Relaxed crystal structures

Sb2TeS2 (R3m), relaxed in rev-vdW-DF2:
{"group": "R3m", "cell": {"a": 4.047, "c": 28.367}, "sites": [["Sb", "3a", 0, 0, 0], ["Sb", "3a", 0, 0, 0.21], ["Te", "3a", 0, 0, 0.3973], ["S", "3a", 0, 0, 0.6035], ["S", "3a", 0, 0, 0.8277]]}

Sb2Se2S (R3m), relaxed in rev-vdW-DF2:
{"group": "R3m", "cell": {"a": 4.013, "c": 28.178}, "sites": [["Sb", "3a", 0, 0, 0], ["Sb", "3a", 0, 0, 0.1978], ["Se", "3a", 0, 0, 0.3895], ["Se", "3a", 0, 0, 0.5982], ["S", "3a", 0, 0, 0.8148]]}

Sb4Te3Se3 (R3m), relaxed in rev-vdW-DF2:
{"group": "R3m", "cell": {"a": 4.192, "c": 58.815}, "sites": [["Te", "3a", 0, 0, 0], ["Sb", "3a", 0, 0, 0.6966], ["Se", "3a", 0, 0, 0.3944], ["Sb", "3a", 0, 0, 0.0916], ["Te", "3a", 0, 0, 0.7884], ["Te", "3a", 0, 0, 0.5042], ["Sb", "3a", 0, 0, 0.201], ["Se", "3a", 0, 0, 0.8987], ["Sb", "3a", 0, 0, 0.596], ["Se", "3a", 0, 0, 0.2882]]}

SbAsTeSe2 (R3m), relaxed in rev-vdW-DF2:
{"group": "R3m", "cell": {"a": 4.03, "c": 28.472}, "sites": [["Sb", "3a", 0, 0, 0], ["As", "3a", 0, 0, 0.2083], ["Te", "3a", 0, 0, 0.8188], ["Se", "3a", 0, 0, 0.3896], ["Se", "3a", 0, 0, 0.6021]]}

BiSbTe3 (R3m), relaxed in rev-vdW-DF2:
{"group": "R3m", "cell": {"a": 4.37, "c": 31.021}, "sites": [["Bi", "3a", 0, 0, 0], ["Sb", "3a", 0, 0, 0.2031], ["Te", "3a", 0, 0, 0.3902], ["Te", "3a", 0, 0, 0.5998], ["Te", "3a", 0, 0, 0.8157]]}
